Relaxed structures from a DFT study of the etch step (*Si)3Si• + FNO(g) → (*Si)3SiF + NO(g) (the dangling bond taking F from FNO) on Si(111), with one H on each top Si atom

They can include metastable forms, forms that only their symmetry keeps from distorting, and reference structures, such as a clean host or a free molecule. Many lattices were held, and may come from another functional. Learned potentials proposed many of the starting structures, and made any amorphous part.

A slab (1 F, 17 H, 1 N, 1 O and 54 Si atoms, net moment 1 μB), relaxed in r2SCAN+rVV10 with the first 27 atoms held:
74
Lattice="11.531 0 0 -5.7655 9.9861 0 0 0 27.5" pbc="T T F"
H 1.922 1.11 6
H 5.765 1.11 6
H 9.609 1.11 6
H 0 4.438 6
H 3.844 4.438 6
H 7.687 4.438 6
H -1.922 7.767 6
H 1.922 7.767 6
H 5.766 7.767 6
Si 1.922 1.11 7.496
Si 5.765 1.11 7.496
Si 9.609 1.11 7.496
Si 0 4.438 7.496
Si 3.844 4.438 7.496
Si 7.687 4.438 7.496
Si -1.922 7.767 7.496
Si 1.922 7.767 7.496
Si 5.766 7.767 7.496
Si 0 0 8.28
Si 3.844 0 8.28
Si 7.687 0 8.28
Si -1.922 3.329 8.28
Si 1.922 3.329 8.28
Si 5.766 3.329 8.28
Si -3.844 6.657 8.28
Si 0 6.657 8.28
Si 3.844 6.657 8.28
Si -1.921 3.328 10.628
Si 1.918 3.328 10.628
Si 5.771 3.329 10.628
Si -3.84 6.658 10.626
Si -0.004 6.66 10.627
Si 3.844 6.657 10.632
Si -1.921 9.983 10.623
Si 1.927 9.983 10.629
Si 5.763 9.982 10.628
Si -0.001 2.215 11.414
Si 3.845 2.219 11.398
Si 7.691 2.216 11.414
Si -1.921 5.545 11.417
Si 1.918 5.548 11.411
Si 5.771 5.548 11.415
Si -3.842 8.877 11.408
Si 0.002 8.879 11.411
Si 3.845 8.872 11.431
Si 3.845 2.195 13.747
Si -0.001 2.213 13.764
Si 7.693 2.214 13.764
Si -1.921 5.55 13.768
Si 1.889 5.569 13.766
Si 5.797 5.567 13.77
Si -3.845 8.872 13.752
Si 0.007 8.873 13.756
Si 3.848 8.866 13.787
Si 3.847 4.451 14.399
Si 1.92 1.102 14.522
Si 5.772 1.104 14.522
Si 9.612 1.103 14.533
Si -0.007 4.427 14.535
Si 7.698 4.427 14.535
Si -1.919 7.773 14.52
Si 1.92 7.774 14.558
Si 5.776 7.774 14.557
H 1.931 1.096 16.015
H 5.758 1.108 16.016
H 9.612 1.119 16.028
H -0.004 4.433 16.029
H 7.696 4.43 16.029
H -1.921 7.777 16.015
H 1.863 7.791 16.045
H 5.837 7.8 16.044
N 3.874 4.305 16.257
F 3.882 6.013 16.374
O 3.127 3.804 17.021

A slab (1 F, 17 H, 1 N, 1 O and 54 Si atoms, net moment 1 μB), relaxed in r2SCAN+rVV10 with the first 27 atoms held:
74
Lattice="11.531 0 0 -5.7655 9.9861 0 0 0 27.5" pbc="T T F"
H 1.922 1.11 6
H 5.765 1.11 6
H 9.609 1.11 6
H 0 4.438 6
H 3.844 4.438 6
H 7.687 4.438 6
H -1.922 7.767 6
H 1.922 7.767 6
H 5.766 7.767 6
Si 1.922 1.11 7.496
Si 5.765 1.11 7.496
Si 9.609 1.11 7.496
Si 0 4.438 7.496
Si 3.844 4.438 7.496
Si 7.687 4.438 7.496
Si -1.922 7.767 7.496
Si 1.922 7.767 7.496
Si 5.766 7.767 7.496
Si 0 0 8.28
Si 3.844 0 8.28
Si 7.687 0 8.28
Si -1.922 3.329 8.28
Si 1.922 3.329 8.28
Si 5.766 3.329 8.28
Si -3.844 6.657 8.28
Si 0 6.657 8.28
Si 3.844 6.657 8.28
Si 3.844 0.035 10.641
Si 1.926 3.328 10.638
Si 5.763 3.329 10.638
Si 9.609 3.319 10.627
Si -3.833 6.652 10.618
Si -0.012 6.651 10.619
Si 3.843 6.668 10.623
Si -5.765 9.985 10.623
Si 1.92 9.984 10.624
Si 0.003 2.215 11.414
Si 7.685 2.214 11.415
Si -1.923 5.531 11.422
Si 1.922 5.555 11.391
Si 5.765 5.556 11.39
Si -3.835 8.873 11.38
Si -0.008 8.871 11.382
Si 3.844 8.882 11.415
Si 3.845 2.258 11.505
Si 1.868 5.587 13.727
Si 5.819 5.587 13.725
Si -3.837 8.82 13.71
Si -0.006 8.818 13.712
Si 0.014 2.19 13.761
Si 7.672 2.188 13.762
Si -1.923 5.501 13.776
Si 3.844 8.871 13.764
Si 3.845 1.993 13.891
Si 1.865 0.982 14.546
Si 5.822 0.98 14.546
Si 9.61 1.106 14.523
Si 0.013 4.405 14.538
Si 7.673 4.403 14.539
Si -1.922 7.728 14.51
Si 1.899 7.781 14.504
Si 5.79 7.782 14.503
Si 3.845 5.016 14.799
N 3.851 3.311 15.135
H 1.817 0.926 16.033
H 5.865 0.93 16.034
H 9.611 1.107 16.017
H 0.032 4.422 16.031
H 7.654 4.422 16.032
H -1.922 7.769 16.003
H 1.859 7.775 15.994
H 5.832 7.775 15.993
F 3.847 5.745 16.224
O 3.824 2.838 16.345

A slab (1 F, 17 H, 1 N, 1 O and 54 Si atoms, net moment 1 μB), relaxed in r2SCAN+rVV10 with the first 27 atoms held:
74
Lattice="11.531 0 0 -5.7655 9.9861 0 0 0 27.5" pbc="T T F"
H 1.922 1.11 6
H 5.765 1.11 6
H 9.609 1.11 6
H 0 4.438 6
H 3.844 4.438 6
H 7.687 4.438 6
H -1.922 7.767 6
H 1.922 7.767 6
H 5.766 7.767 6
Si 1.922 1.11 7.496
Si 5.765 1.11 7.496
Si 9.609 1.11 7.496
Si 0 4.438 7.496
Si 3.844 4.438 7.496
Si 7.687 4.438 7.496
Si -1.922 7.767 7.496
Si 1.922 7.767 7.496
Si 5.766 7.767 7.496
Si 0 0 8.28
Si 3.844 0 8.28
Si 7.687 0 8.28
Si -1.922 3.329 8.28
Si 1.922 3.329 8.28
Si 5.766 3.329 8.28
Si -3.844 6.657 8.28
Si 0 6.657 8.28
Si 3.844 6.657 8.28
Si 0.001 -0.001 10.627
Si 7.687 0.002 10.628
Si 1.921 3.326 10.628
Si 5.767 3.327 10.629
Si 9.608 3.328 10.629
Si -3.844 6.658 10.628
Si -0.005 6.66 10.625
Si 3.845 6.659 10.628
Si -1.922 9.985 10.627
Si -0.001 2.218 11.414
Si 3.845 2.219 11.412
Si 7.688 2.219 11.422
Si -1.923 5.546 11.413
Si 1.92 5.549 11.4
Si 5.766 5.546 11.413
Si -3.844 8.876 11.416
Si 0.001 8.878 11.412
Si 3.844 8.878 11.414
Si 1.893 5.564 13.748
Si -0.001 2.218 13.763
Si 3.844 2.205 13.765
Si 7.685 2.22 13.774
Si -1.927 5.547 13.761
Si 5.774 5.552 13.767
Si -3.843 8.875 13.766
Si -0.002 8.88 13.76
Si 3.843 8.878 13.763
Si 1.917 1.107 14.531
Si 5.768 1.105 14.538
Si 9.61 1.109 14.528
Si -0.009 4.435 14.528
Si 3.819 4.449 14.452
Si 7.69 4.437 14.539
Si -1.919 7.765 14.525
Si 1.92 7.776 14.527
Si 5.764 7.77 14.531
H 1.92 1.108 16.025
H 5.764 1.081 16.029
H 9.616 1.106 16.022
H -0.001 4.443 16.021
H 7.706 4.452 16.031
H -1.916 7.765 16.019
H 1.916 7.766 16.021
H 5.765 7.768 16.025
O 3.675 4.525 16.171
N 4.662 3.886 16.822
F 4.363 4.104 18.159

A slab (1 F, 17 H, 1 N, 1 O and 54 Si atoms, net moment 1 μB), relaxed in r2SCAN+rVV10 with the first 27 atoms held:
74
Lattice="11.531 0 0 -5.7655 9.9861 0 0 0 27.5" pbc="T T F"
H 1.922 1.11 6
H 5.765 1.11 6
H 9.609 1.11 6
H 0 4.438 6
H 3.844 4.438 6
H 7.687 4.438 6
H -1.922 7.767 6
H 1.922 7.767 6
H 5.766 7.767 6
Si 1.922 1.11 7.496
Si 5.765 1.11 7.496
Si 9.609 1.11 7.496
Si 0 4.438 7.496
Si 3.844 4.438 7.496
Si 7.687 4.438 7.496
Si -1.922 7.767 7.496
Si 1.922 7.767 7.496
Si 5.766 7.767 7.496
Si 0 0 8.28
Si 3.844 0 8.28
Si 7.687 0 8.28
Si -1.922 3.329 8.28
Si 1.922 3.329 8.28
Si 5.766 3.329 8.28
Si -3.844 6.657 8.28
Si 0 6.657 8.28
Si 3.844 6.657 8.28
Si 3.842 0.003 10.63
Si 7.688 0.002 10.628
Si 1.922 3.324 10.628
Si 5.766 3.326 10.633
Si 9.607 3.326 10.628
Si -3.844 6.658 10.629
Si -0.006 6.66 10.618
Si 3.846 6.659 10.627
Si -5.765 9.985 10.627
Si -0.001 2.217 11.414
Si 3.844 2.222 11.43
Si 7.688 2.218 11.426
Si -1.921 5.546 11.405
Si 1.917 5.549 11.385
Si 5.766 5.545 11.419
Si -3.843 8.877 11.416
Si 0 8.876 11.402
Si 3.845 8.877 11.414
Si -1.921 5.548 13.75
Si 1.896 5.561 13.725
Si 0 8.874 13.745
Si 0 2.217 13.764
Si 3.849 2.207 13.794
Si 7.687 2.218 13.78
Si 5.787 5.555 13.777
Si -3.839 8.876 13.767
Si 3.845 8.876 13.764
Si 1.916 1.107 14.538
Si 5.776 1.09 14.539
Si 9.612 1.107 14.53
Si -0.003 4.437 14.518
Si 7.706 4.438 14.54
Si 3.824 4.462 14.457
Si -1.915 7.764 14.519
Si 1.92 7.769 14.517
Si 5.768 7.775 14.535
H 5.787 1.013 16.027
H 1.906 1.099 16.032
H 9.621 1.103 16.024
H 0.008 4.454 16.011
H 7.755 4.472 16.029
H -1.906 7.761 16.013
H 1.908 7.752 16.01
H 5.769 7.775 16.029
O 3.591 4.676 16.176
F 5.34 3.433 16.67
N 4.516 4.551 17.09

A slab (1 F, 17 H, 1 N, 1 O and 54 Si atoms, net moment 1 μB), relaxed in r2SCAN+rVV10 with the first 27 atoms held:
74
Lattice="11.531 0 0 -5.7655 9.9861 0 0 0 27.5" pbc="T T F"
H 1.922 1.11 6
H 5.765 1.11 6
H 9.609 1.11 6
H 0 4.438 6
H 3.844 4.438 6
H 7.687 4.438 6
H -1.922 7.767 6
H 1.922 7.767 6
H 5.766 7.767 6
Si 1.922 1.11 7.496
Si 5.765 1.11 7.496
Si 9.609 1.11 7.496
Si 0 4.438 7.496
Si 3.844 4.438 7.496
Si 7.687 4.438 7.496
Si -1.922 7.767 7.496
Si 1.922 7.767 7.496
Si 5.766 7.767 7.496
Si 0 0 8.28
Si 3.844 0 8.28
Si 7.687 0 8.28
Si -1.922 3.329 8.28
Si 1.922 3.329 8.28
Si 5.766 3.329 8.28
Si -3.844 6.657 8.28
Si 0 6.657 8.28
Si 3.844 6.657 8.28
Si 0.001 -0.001 10.626
Si 7.688 0 10.628
Si -1.921 3.329 10.628
Si 1.921 3.329 10.628
Si 5.768 3.327 10.627
Si -3.841 6.658 10.627
Si 0.001 6.657 10.629
Si 3.844 6.658 10.628
Si -1.921 9.984 10.627
Si 0.001 2.217 11.412
Si 3.845 2.219 11.407
Si 7.69 2.218 11.414
Si -1.921 5.547 11.414
Si 1.926 5.546 11.416
Si 5.766 5.547 11.407
Si -3.843 8.876 11.414
Si 0.002 8.876 11.415
Si 3.845 8.877 11.413
Si 0.001 2.218 13.761
Si 3.846 2.208 13.758
Si 7.689 2.218 13.764
Si -1.919 5.546 13.764
Si 1.918 5.55 13.771
Si 5.777 5.552 13.758
Si -3.841 8.875 13.765
Si 0.003 8.875 13.764
Si 3.845 8.876 13.762
Si 1.921 1.108 14.525
Si 5.77 1.106 14.526
Si 9.612 1.108 14.523
Si -0.001 4.433 14.53
Si 3.852 4.434 14.494
Si 7.693 4.436 14.526
Si -1.918 7.765 14.526
Si 1.926 7.77 14.531
Si 5.767 7.769 14.525
H 1.924 1.109 16.019
H 5.767 1.105 16.021
H 9.613 1.107 16.018
H -0.01 4.428 16.023
H 7.692 4.44 16.02
H -1.919 7.765 16.02
H 1.925 7.779 16.024
H 5.768 7.766 16.02
F 3.872 4.423 16.118
N 2.081 5.385 18.025
O 2.737 5.075 18.916
